Relaxed structures: F-43m CdSe(111)A on R-3m Cs2O(0001)

4 cells of CdSe(111)A on 4 of Cs2O(0001), with [1-10] along [1-210]; the film is strained by −3.9% and −3.9% in the plane and +3.4% along its normal. The learned potential PET-MAD placed the film on the substrate, for up to three pairs of terminations. DFT then relaxed up to 6 Å on each side of the interface, with the rest of the substrate held and the rest of the film rigid, and the same atoms of each slab alone.

The interface (28 Cd, 24 Cs, 12 O and 28 Se atoms), relaxed in r2SCAN+rVV10:
92
Lattice="8.3093 0 0 -4.1547 7.1961 0 0 0 56" pbc="T T F"
Cs 0.005 0.002 7.048
Cs 4.16 0.002 7.048
Cs -2.072 3.6 7.048
Cs 2.083 3.6 7.048
O -0.001 2.414 8.598
O 4.153 2.414 8.598
O -2.079 6.012 8.598
O 2.076 6.012 8.598
Cs 2.085 1.201 10.065
Cs 6.239 1.201 10.065
Cs 0.007 4.799 10.065
Cs 4.162 4.799 10.065
Cs 0 2.399 13.38
Cs 4.155 2.399 13.38
Cs -2.077 5.997 13.38
Cs 2.077 5.997 13.38
O 2.077 1.199 14.897
O 6.232 1.199 14.897
O 0 4.797 14.897
O 4.155 4.797 14.897
Cs 0 0 16.414
Cs 4.155 0 16.414
Cs -2.077 3.598 16.414
Cs 2.077 3.598 16.414
Cs 2.104 1.216 19.676
Cs 6.259 1.227 19.662
Cs 0.019 4.808 19.662
Cs 4.194 4.806 19.663
O 0.019 0.009 21.117
O 4.197 0.011 21.12
O -2.042 3.614 21.113
O 2.109 3.63 21.119
Cs 2.113 6.017 22.641
Cs 0.047 2.411 22.686
Cs 4.18 2.413 22.684
Cs -2.041 6.028 22.683
Cd 6.28 0.999 25.927
Cd 0.25 4.938 25.929
Cd 4.027 4.928 25.931
Se 0.369 0.205 25.975
Se 3.876 0.215 25.98
Se 2.136 3.258 25.974
Se -2.017 3.62 25.967
Cd 0.09 0.044 28.628
Cd 4.173 0.044 28.632
Cd -2.018 3.62 28.645
Cd 2.135 3.579 28.627
Se 2.13 6.021 29.605
Se 0.048 2.427 29.674
Se 4.22 2.429 29.674
Se -2.025 6.01 29.674
Cd 0.061 2.419 32.299
Cd 4.215 2.419 32.299
Cd -2.017 6.017 32.299
Cd 2.138 6.017 32.299
Se 2.138 1.22 33.321
Se 6.293 1.22 33.321
Se 0.061 4.818 33.321
Se 4.215 4.818 33.321
Cd 2.138 1.219 35.948
Cd 6.293 1.219 35.948
Cd 0.061 4.817 35.948
Cd 4.216 4.817 35.948
Se 0.061 0.02 36.969
Se 4.215 0.02 36.969
Se -2.017 3.618 36.969
Se 2.138 3.618 36.969
Cd 0.061 0.02 39.596
Cd 4.215 0.02 39.596
Cd -2.017 3.618 39.596
Cd 2.138 3.618 39.596
Se 0.061 2.419 40.618
Se 4.215 2.419 40.618
Se -2.017 6.017 40.618
Se 2.138 6.017 40.618
Cd 0.061 2.419 43.245
Cd 4.215 2.419 43.245
Cd -2.017 6.017 43.245
Cd 2.138 6.017 43.245
Se 6.293 1.223 44.246
Se 0.057 4.818 44.22
Se 4.219 4.819 44.223
Se 2.137 1.212 44.334
Cd -0.071 4.73 46.832
Cd 4.38 4.749 46.838
Cd 6.3 1.402 46.874
Cd 2.138 1.078 46.984
Se 2.156 3.581 47.842
Se 0.143 7.182 47.991
Se 4.14 7.184 48.014
Se -2.004 3.648 48.13
Cd 2.136 5.869 48.997

The strained slab of F-43m CdSe(111)A alone (28 Cd and 28 Se atoms), relaxed in r2SCAN+rVV10:
56
Lattice="8.3093 0 0 -4.1547 7.1961 0 0 0 38.4" pbc="T T F"
Se 0.364 0.198 7.728
Se 3.877 0.216 7.731
Cd 6.28 0.996 7.656
Se 2.147 3.273 7.721
Cd 0.257 4.943 7.655
Cd 4.048 4.922 7.656
Se -2.003 3.616 7.754
Cd 0.09 0.033 10.363
Cd 4.184 0.035 10.365
Cd -2.009 3.613 10.412
Cd 2.144 3.577 10.359
Se 0.064 2.416 11.429
Se 4.221 2.418 11.428
Se -2.02 6.011 11.428
Se 2.135 6.012 11.366
Cd 0.068 2.406 14.042
Cd 4.222 2.406 14.042
Cd -2.01 6.004 14.042
Cd 2.145 6.004 14.042
Se 2.145 1.207 15.063
Se 6.3 1.207 15.063
Se 0.068 4.805 15.063
Se 4.222 4.805 15.063
Cd 2.145 1.207 17.691
Cd 6.3 1.207 17.691
Cd 0.068 4.805 17.691
Cd 4.222 4.805 17.691
Se 0.068 0.008 18.712
Se 4.222 0.008 18.712
Se -2.01 3.606 18.712
Se 2.145 3.606 18.712
Cd 0.068 0.008 21.339
Cd 4.222 0.008 21.339
Cd -2.01 3.606 21.339
Cd 2.145 3.606 21.339
Se 0.068 2.407 22.361
Se 4.222 2.407 22.361
Se -2.01 6.005 22.361
Se 2.145 6.005 22.361
Cd 0.068 2.406 24.988
Cd 4.222 2.406 24.988
Cd -2.01 6.004 24.988
Cd 2.145 6.004 24.988
Se 6.3 1.211 25.989
Se 0.064 4.806 25.962
Se 4.226 4.807 25.965
Se 2.144 1.2 26.076
Cd 6.307 1.39 28.617
Cd -0.064 4.717 28.575
Cd 4.386 4.737 28.581
Cd 2.145 1.065 28.727
Se 2.163 3.569 29.584
Se 0.15 7.17 29.734
Se 4.147 7.172 29.757
Se -1.997 3.635 29.872
Cd 2.143 5.856 30.74

The interface (28 Cd, 24 Cs, 12 O and 28 Se atoms), relaxed in r2SCAN+rVV10:
92
Lattice="8.3093 0 0 -4.1547 7.1961 0 0 0 57.6" pbc="T T F"
Cs 0.005 0.002 6.95
Cs 4.16 0.002 6.95
Cs -2.072 3.6 6.95
Cs 2.083 3.6 6.95
O -0.001 2.414 8.5
O 4.153 2.414 8.5
O -2.079 6.012 8.5
O 2.076 6.012 8.5
Cs 2.085 1.201 9.967
Cs 6.239 1.201 9.967
Cs 0.007 4.799 9.967
Cs 4.162 4.799 9.967
Cs 0 2.399 13.282
Cs 4.155 2.399 13.282
Cs -2.077 5.997 13.282
Cs 2.077 5.997 13.282
O 2.077 1.199 14.799
O 6.232 1.199 14.799
O 0 4.797 14.799
O 4.155 4.797 14.799
Cs 0 0 16.316
Cs 4.155 0 16.316
Cs -2.077 3.598 16.316
Cs 2.077 3.598 16.316
Cs 2.076 1.208 19.578
Cs 6.204 1.21 19.583
Cs -0.008 4.816 19.618
Cs 4.141 4.8 19.576
O -0.008 0.013 20.986
O 2.095 3.591 21.029
O 6.192 3.592 21.019
O 4.143 0.033 21.055
Cs 0 2.417 22.587
Cs 4.139 2.403 22.648
Cs -2.087 6.007 22.603
Cs 2.102 6.018 22.625
Se 0.164 0.143 25.373
Cd 7.357 1.544 27.226
Cd 5.002 5.66 27.203
Cd 3.373 1.999 28.33
Se 5.568 3.255 28.288
Cd 0.998 5.437 28.436
Se 0.988 2.906 28.625
Se -1.201 6.68 28.644
Se 3.157 6.638 28.878
Cd 5.261 3.074 31.166
Cd 1.068 3.049 31.297
Cd -1.012 6.654 31.308
Cd 3.16 6.66 31.441
Se 1.079 0.659 32.321
Se 5.234 0.659 32.321
Se -0.998 4.257 32.321
Se 3.157 4.257 32.321
Cd 1.08 0.659 34.948
Cd 5.234 0.659 34.948
Cd -0.998 4.257 34.948
Cd 3.157 4.257 34.948
Se -0.998 1.858 35.969
Se 3.157 1.858 35.969
Se -3.075 5.456 35.969
Se 1.079 5.456 35.969
Cd -0.998 1.858 38.596
Cd 3.157 1.858 38.596
Cd -3.075 5.456 38.596
Cd 1.08 5.456 38.596
Se 1.079 3.058 39.618
Se 5.234 3.058 39.618
Se -0.998 6.655 39.618
Se 3.157 6.655 39.618
Cd 1.08 3.057 42.245
Cd 5.234 3.057 42.245
Cd -0.998 6.655 42.245
Cd 3.157 6.655 42.245
Se 1.079 0.659 43.266
Se 5.234 0.659 43.266
Se -0.998 4.257 43.266
Se 3.157 4.257 43.266
Cd 1.09 0.675 45.89
Cd 5.226 0.671 45.89
Cd -0.999 4.267 45.897
Cd 3.158 4.255 45.891
Se -0.998 1.85 46.926
Se 3.159 1.867 46.875
Se -3.089 5.476 46.93
Se 1.094 5.472 46.927
Cd 3.16 1.873 49.51
Cd -0.995 2.304 49.511
Cd -2.702 5.256 49.516
Cd 0.714 5.255 49.517
Se 1.139 3.036 50.707
Se 5.18 3.037 50.707
Se -0.993 6.735 50.703

The strained slab of F-43m CdSe(111)A alone (28 Cd and 28 Se atoms), relaxed in r2SCAN+rVV10:
56
Lattice="8.3093 0 0 -4.1547 7.1961 0 0 0 38.4" pbc="T T F"
Se 1.105 0.672 6.726
Cd -0.778 1.763 8.345
Cd 2.989 1.764 8.337
Cd -3.046 5.69 8.337
Se 5.257 3.071 9.064
Cd 1.101 5.477 9.508
Se 1.107 2.987 9.766
Se -1.053 6.718 9.766
Se 3.262 6.712 9.764
Cd 5.246 3.062 12.005
Cd 1.093 3.056 12.352
Cd -0.989 6.661 12.352
Cd 3.174 6.662 12.353
Se 1.092 0.664 13.288
Se 5.246 0.664 13.288
Se -0.986 4.262 13.288
Se 3.169 4.262 13.288
Cd 1.092 0.663 15.915
Cd 5.247 0.663 15.915
Cd -0.985 4.261 15.915
Cd 3.169 4.261 15.915
Se -0.986 1.863 16.937
Se 3.169 1.863 16.937
Se -3.063 5.461 16.937
Se 1.092 5.461 16.937
Cd -0.985 1.863 19.564
Cd 3.169 1.863 19.564
Cd -3.063 5.461 19.564
Cd 1.092 5.461 19.564
Se 1.092 3.062 20.585
Se 5.246 3.062 20.585
Se -0.986 6.66 20.585
Se 3.169 6.66 20.585
Cd 1.092 3.062 23.212
Cd 5.247 3.062 23.212
Cd -0.985 6.66 23.212
Cd 3.169 6.66 23.212
Se 1.092 0.664 24.234
Se 5.246 0.664 24.234
Se -0.986 4.262 24.234
Se 3.169 4.262 24.234
Cd 1.102 0.68 26.858
Cd 5.238 0.676 26.857
Cd -0.987 4.272 26.865
Cd 3.17 4.26 26.858
Se 3.171 1.871 27.843
Se -0.986 1.855 27.893
Se -3.077 5.481 27.897
Se 1.106 5.476 27.895
Cd 3.172 1.878 30.477
Cd -0.983 2.308 30.478
Cd -2.689 5.26 30.484
Cd 0.727 5.26 30.484
Se 1.151 3.041 31.674
Se 5.193 3.042 31.674
Se -0.981 6.74 31.671
